Relaxed structures: In0.5625Al0.1875Ga0.25As/GaAs0.25Sb0.75 on InP(001)

Each layer is strained to the substrate's lattice, and an alloy is one quasirandom cell.

A superlattice of the two layers (Al4As30Ga29In15Sb18), relaxed in r2SCAN:
96
Lattice="8.3226 0 0 0 8.3226 0 0 0 35.9999" pbc="T T T"
In 8.302 0.084 0.712
In 0.012 4.077 0.659
Ga 4.148 4.141 0.705
In 4.182 0.005 0.822
As 2.176 4.146 2.145
As 6.147 4.049 2.155
As 2.05 0.006 2.293
As 6.274 0.117 2.36
Al 6.207 2.141 3.733
In 6.228 6.186 3.693
In 2.12 2.122 3.796
In 2.102 6.192 3.769
As 8.201 2.205 5.17
As 4.291 2.086 5.282
As 8.295 6.134 5.262
As 4.199 6.243 5.334
Al 4.217 0.01 6.661
In 8.252 0.027 6.662
Ga 8.262 4.149 6.663
Ga 4.214 4.156 6.655
As 2.08 4.148 7.907
As 2.185 0.009 8.007
As 6.233 4.156 8.107
As 6.119 8.321 8.215
In 2.124 2.118 9.526
Al 6.208 2.111 9.521
In 2.119 6.201 9.522
Ga 6.206 6.2 9.523
As 8.221 2.088 10.895
As 8.212 6.234 10.916
As 4.275 2.201 11.02
As 4.277 6.128 11.042
In 4.224 0.016 12.465
In 8.253 0.011 12.464
Ga 4.236 4.149 12.513
In 8.252 4.15 12.489
As 2.177 4.168 13.849
As 2.079 8.311 13.924
As 6.236 0.099 14.116
As 6.148 4.074 14.079
In 2.098 2.1 15.439
Al 6.22 2.08 15.54
In 2.118 6.218 15.467
In 6.211 6.251 15.562
As 8.259 2.082 16.943
As 4.22 2.062 16.989
As 0.036 6.252 17.035
As 4.128 6.257 17.132
Ga 8.318 4.148 18.312
Ga 0.071 0.024 18.368
Ga 4.164 4.113 18.376
Ga 4.081 0.047 18.451
As 2.046 0.046 19.868
Sb 6.268 0.015 19.905
Sb 2.053 4.135 19.89
Sb 6.267 4.143 19.908
Ga 2.068 6.351 21.301
Ga 1.989 1.993 21.401
Ga 6.245 6.242 21.43
Ga 6.352 2.076 21.488
As 0.026 2.06 22.91
Sb 4.151 2.062 22.898
Sb 0.028 6.255 22.941
Sb 4.127 6.261 22.933
Ga 0.002 0.113 24.404
Ga 0.021 4.041 24.383
Ga 4.16 0.025 24.49
Ga 4.144 4.136 24.463
Sb 2.061 0.057 26.005
Sb 6.263 0.054 26.002
Sb 2.062 4.098 26.009
Sb 6.262 4.107 26
Ga 2.063 6.241 27.462
Ga 6.26 6.255 27.487
Ga 2.078 2.075 27.663
Ga 6.244 2.063 27.674
As 0.016 2.053 29.049
As 4.144 2.059 29.035
Sb 0.016 6.265 29.042
Sb 4.146 6.256 29.025
Ga 0.006 4.063 30.443
Ga 4.071 0.11 30.542
Ga 4.158 4.047 30.459
Ga 0.083 0.094 30.558
As 2.083 0.064 32.021
Sb 6.232 0.057 32.032
Sb 2.072 4.132 32.008
Sb 6.255 4.097 32.002
Ga 2.105 6.348 33.431
Ga 2.017 2.012 33.55
Ga 6.215 6.229 33.488
Ga 6.331 2.086 33.657
As 0.039 2.056 35.005
Sb 0.006 6.267 34.978
Sb 4.145 2.118 35.085
Sb 4.155 6.193 35.076
